Relaxed structures from a DFT study of atomic H adsorbed on Mo(321) precovered with 5.4 SiCl per nm²

They can include metastable forms and reference structures, such as a clean host or a free molecule. Learned potentials proposed many of the starting structures, and made any amorphous part.

A slab (Cl6HMo66Si6), relaxed in rev-vdW-DF2 with the first 30 atoms held:
79
Lattice="9.9571 0 0 -1.9914 11.1768 0 0 0 25" pbc="T T F"
Mo 0 0 6
Mo 7.966 1.863 6
Mo 5.974 3.726 6
Mo 3.983 5.588 6
Mo 1.991 7.451 6
Mo 0 9.314 6
Mo 2.987 0.532 6.841
Mo 0.996 2.395 6.841
Mo 8.961 4.258 6.841
Mo 6.97 6.121 6.841
Mo 4.978 7.983 6.841
Mo 2.987 9.846 6.841
Mo 5.974 1.065 7.683
Mo 3.983 2.927 7.683
Mo 1.991 4.79 7.683
Mo 0 6.653 7.683
Mo 7.966 8.516 7.683
Mo 5.974 10.379 7.683
Mo 8.961 1.597 8.525
Mo 6.97 3.46 8.525
Mo 4.978 5.322 8.525
Mo 2.987 7.185 8.525
Mo 0.996 9.048 8.525
Mo -0.996 10.911 8.525
Mo 3.983 0.266 9.366
Mo 1.991 2.129 9.366
Mo 0 3.992 9.366
Mo 7.966 5.854 9.366
Mo 5.974 7.717 9.366
Mo 3.983 9.58 9.366
Mo 6.985 0.788 10.211
Mo 4.974 2.655 10.181
Mo 2.988 4.535 10.201
Mo 1.012 6.373 10.21
Mo -1 8.239 10.183
Mo 6.974 10.122 10.199
Mo 8.008 3.19 11.03
Mo 2.033 8.772 11.022
Mo 0.043 1.337 11.076
Mo 6.015 5.045 11.06
Mo 4.028 6.923 11.078
Mo 0.042 10.64 11.064
Mo 3.005 1.835 11.93
Mo 1.052 3.7 11.9
Mo -0.959 5.538 11.904
Mo 6.989 7.417 11.936
Mo 5.031 9.291 11.889
Mo 3.023 11.122 11.886
Mo 5.973 2.374 12.618
Mo -0.003 7.966 12.624
Mo 7.975 9.898 12.646
Mo 4.002 4.301 12.65
Mo 7.956 0.507 12.79
Mo 1.989 6.088 12.801
Mo 8.948 2.888 13.558
Mo 6.97 4.768 13.613
Mo 2.955 8.495 13.564
Mo 1.022 10.361 13.56
Mo 1.078 1.051 13.67
Mo 5.045 6.663 13.655
Mo 4.074 1.615 14.229
Mo 8.043 7.248 14.252
Mo 2.108 3.497 14.408
Mo 0.117 5.236 14.408
Mo 6.095 9.085 14.393
Mo 4.053 10.842 14.389
Si 6.919 2.276 14.907
Si 0.92 7.885 14.93
Si 4.902 3.992 14.971
H 8.113 5.49 15.022
Si -1.046 9.612 14.96
Si 0.194 2.566 15.661
Si 4.162 8.186 15.654
Cl 7.182 9.968 16.534
Cl 6.424 0.911 16.615
Cl 3.27 4.38 16.557
Cl 0.618 6.508 16.643
Cl -0.271 2.413 17.674
Cl 3.762 8.035 17.68

A slab (Cl6HMo66Si6), relaxed in rev-vdW-DF2 with the first 30 atoms held:
79
Lattice="9.9571 0 0 -1.9914 11.1768 0 0 0 25" pbc="T T F"
Mo 0 0 6
Mo 7.966 1.863 6
Mo 5.974 3.726 6
Mo 3.983 5.588 6
Mo 1.991 7.451 6
Mo 0 9.314 6
Mo 2.987 0.532 6.841
Mo 0.996 2.395 6.841
Mo 8.961 4.258 6.841
Mo 6.97 6.121 6.841
Mo 4.978 7.983 6.841
Mo 2.987 9.846 6.841
Mo 5.974 1.065 7.683
Mo 3.983 2.927 7.683
Mo 1.991 4.79 7.683
Mo 0 6.653 7.683
Mo 7.966 8.516 7.683
Mo 5.974 10.379 7.683
Mo 8.961 1.597 8.525
Mo 6.97 3.46 8.525
Mo 4.978 5.322 8.525
Mo 2.987 7.185 8.525
Mo 0.996 9.048 8.525
Mo -0.996 10.911 8.525
Mo 3.983 0.266 9.366
Mo 1.991 2.129 9.366
Mo 0 3.992 9.366
Mo 7.966 5.854 9.366
Mo 5.974 7.717 9.366
Mo 3.983 9.58 9.366
Mo 6.962 0.793 10.164
Mo 4.979 2.654 10.2
Mo 3.001 4.519 10.222
Mo 1.008 6.385 10.199
Mo -0.989 8.247 10.203
Mo 6.982 10.098 10.2
Mo 0.033 1.343 11.008
Mo 8.006 3.175 11.048
Mo 6.026 5.045 11.058
Mo 4.034 6.914 11.054
Mo 2.029 8.781 11.074
Mo 0.045 10.641 11.056
Mo 3.019 1.835 11.911
Mo 1.023 3.686 11.925
Mo -0.975 5.531 11.919
Mo 7.013 7.447 11.907
Mo 4.996 9.306 11.881
Mo 2.992 11.138 11.982
Mo 7.97 0.507 12.581
Mo 5.992 2.389 12.652
Mo 1.973 6.114 12.663
Mo -0.021 7.995 12.671
Mo 8.013 9.848 12.734
Mo 4.018 4.245 12.757
Mo 0.992 0.991 13.503
Mo 5.036 6.588 13.491
Mo 6.987 4.792 13.563
Mo 3.083 8.397 13.634
Mo 8.943 2.847 13.654
Mo 1.042 10.317 13.702
Mo 0.026 5.396 14.346
Mo 8.002 7.186 14.306
Mo 4.034 1.8 14.44
Mo 1.99 3.44 14.394
Mo 6.092 9.059 14.364
Mo 4.065 10.953 14.413
Si 8.861 0.319 14.896
Si 3.063 5.715 14.926
Si 1.018 7.652 14.934
Si 6.87 2.082 14.978
H 8.133 5.444 15.078
Si 1.981 0.9 15.716
Cl 4.198 8.973 15.945
Cl 0.043 3.623 16.008
Si 2.061 10.934 15.96
Cl 5.454 3.161 16.366
Cl 7.428 8.31 16.352
Cl 1.079 0.781 17.599
Cl 2.136 10.383 17.962

A slab (Cl6HMo66Si6), relaxed in rev-vdW-DF2 with the first 30 atoms held:
79
Lattice="9.9571 0 0 -1.9914 11.1768 0 0 0 25" pbc="T T F"
Mo 0 0 6
Mo 7.966 1.863 6
Mo 5.974 3.726 6
Mo 3.983 5.588 6
Mo 1.991 7.451 6
Mo 0 9.314 6
Mo 2.987 0.532 6.841
Mo 0.996 2.395 6.841
Mo 8.961 4.258 6.841
Mo 6.97 6.121 6.841
Mo 4.978 7.983 6.841
Mo 2.987 9.846 6.841
Mo 5.974 1.065 7.683
Mo 3.983 2.927 7.683
Mo 1.991 4.79 7.683
Mo 0 6.653 7.683
Mo 7.966 8.516 7.683
Mo 5.974 10.379 7.683
Mo 8.961 1.597 8.525
Mo 6.97 3.46 8.525
Mo 4.978 5.322 8.525
Mo 2.987 7.185 8.525
Mo 0.996 9.048 8.525
Mo -0.996 10.911 8.525
Mo 3.983 0.266 9.366
Mo 1.991 2.129 9.366
Mo 0 3.992 9.366
Mo 7.966 5.854 9.366
Mo 5.974 7.717 9.366
Mo 3.983 9.58 9.366
Mo 6.974 0.802 10.215
Mo 4.994 2.649 10.217
Mo 2.984 4.52 10.182
Mo 0.997 6.398 10.197
Mo -0.98 8.239 10.213
Mo 6.966 10.11 10.182
Mo 6.016 5.048 11.019
Mo 0.041 10.637 11.018
Mo 0.032 1.33 11.076
Mo 8.003 3.197 11.086
Mo 4.027 6.912 11.062
Mo 2.038 8.791 11.083
Mo 3.025 1.819 11.878
Mo 1.01 3.703 11.924
Mo -0.945 5.565 11.894
Mo 6.999 7.412 11.896
Mo 5.002 9.282 11.931
Mo 3.024 11.175 11.901
Mo 3.982 4.241 12.621
Mo 2.006 6.166 12.65
Mo 7.961 9.831 12.601
Mo 7.985 0.566 12.703
Mo 5.971 2.368 12.809
Mo -0.02 7.955 12.79
Mo 1.028 1.076 13.557
Mo 6.934 4.776 13.571
Mo 4.989 6.654 13.557
Mo 3.023 8.51 13.625
Mo 0.948 10.363 13.554
Mo 9.034 2.948 13.671
Mo 2.068 3.5 14.235
Mo 6.062 9.134 14.301
Mo 4.08 1.542 14.44
Mo 0.139 5.356 14.4
Mo 8.022 7.15 14.359
Mo 4.003 10.878 14.359
Si 4.897 4.193 14.935
Si -1.101 9.835 14.92
Si 8.971 0.365 15.047
Si 2.918 5.882 14.98
H 4.848 9.766 15.6
Si 8.141 4.518 15.664
Si 2.054 10.255 15.711
Cl 1.174 6.357 16.509
Cl 4.628 2.736 16.626
Cl 8.285 8.377 16.58
Cl 8.494 0.925 17.028
Cl 7.705 4.467 17.686
Cl 1.617 9.888 17.697

A slab (Cl6HMo66Si6), relaxed in rev-vdW-DF2 with the first 30 atoms held:
79
Lattice="9.9571 0 0 -1.9914 11.1768 0 0 0 25" pbc="T T F"
Mo 0 0 6
Mo 7.966 1.863 6
Mo 5.974 3.726 6
Mo 3.983 5.588 6
Mo 1.991 7.451 6
Mo 0 9.314 6
Mo 2.987 0.532 6.841
Mo 0.996 2.395 6.841
Mo 8.961 4.258 6.841
Mo 6.97 6.121 6.841
Mo 4.978 7.983 6.841
Mo 2.987 9.846 6.841
Mo 5.974 1.065 7.683
Mo 3.983 2.927 7.683
Mo 1.991 4.79 7.683
Mo 0 6.653 7.683
Mo 7.966 8.516 7.683
Mo 5.974 10.379 7.683
Mo 8.961 1.597 8.525
Mo 6.97 3.46 8.525
Mo 4.978 5.322 8.525
Mo 2.987 7.185 8.525
Mo 0.996 9.048 8.525
Mo -0.996 10.911 8.525
Mo 3.983 0.266 9.366
Mo 1.991 2.129 9.366
Mo 0 3.992 9.366
Mo 7.966 5.854 9.366
Mo 5.974 7.717 9.366
Mo 3.983 9.58 9.366
Mo 6.966 0.788 10.176
Mo 4.972 2.656 10.192
Mo 2.991 4.514 10.223
Mo 0.999 6.384 10.193
Mo -0.995 8.257 10.209
Mo 6.995 10.116 10.225
Mo 0.052 1.337 11.022
Mo 8.015 3.179 11.037
Mo 5.998 5.047 11.019
Mo 4.016 6.918 11.049
Mo 2.029 8.767 11.049
Mo 0.046 10.639 11.082
Mo 3.023 1.845 11.941
Mo 1.011 3.721 11.922
Mo -0.992 5.565 11.868
Mo 7.008 7.465 11.923
Mo 5.009 9.303 11.899
Mo 3.024 11.118 11.909
Mo 7.961 0.538 12.633
Mo 5.948 2.397 12.628
Mo 3.988 4.253 12.748
Mo 1.971 6.116 12.653
Mo -0.026 7.942 12.703
Mo 7.997 9.845 12.787
Mo 6.976 4.775 13.472
Mo 5.019 6.604 13.482
Mo 1.005 1.09 13.572
Mo 9.023 2.938 13.562
Mo 1.103 10.281 13.624
Mo 3.109 8.496 13.658
Mo 4.059 11.02 14.335
Mo 4.092 1.563 14.358
Mo 8.004 7.119 14.42
Mo 6.103 9.107 14.45
Mo 2.064 3.476 14.52
Mo 0.075 5.308 14.484
Si 8.924 0.389 14.948
Si 6.962 2.213 14.919
Si 3.043 5.898 14.903
H 6.05 7.222 14.902
Si 1.019 7.668 14.959
Si 2.08 0.235 15.571
Si 7.91 4.659 15.71
Cl 4.022 9.256 16.028
Cl 3.821 2.937 16.317
Cl 7.632 8.52 16.39
Cl 0.812 4.125 16.571
Cl 1.814 0.139 17.61
Cl 7.564 4.423 17.739
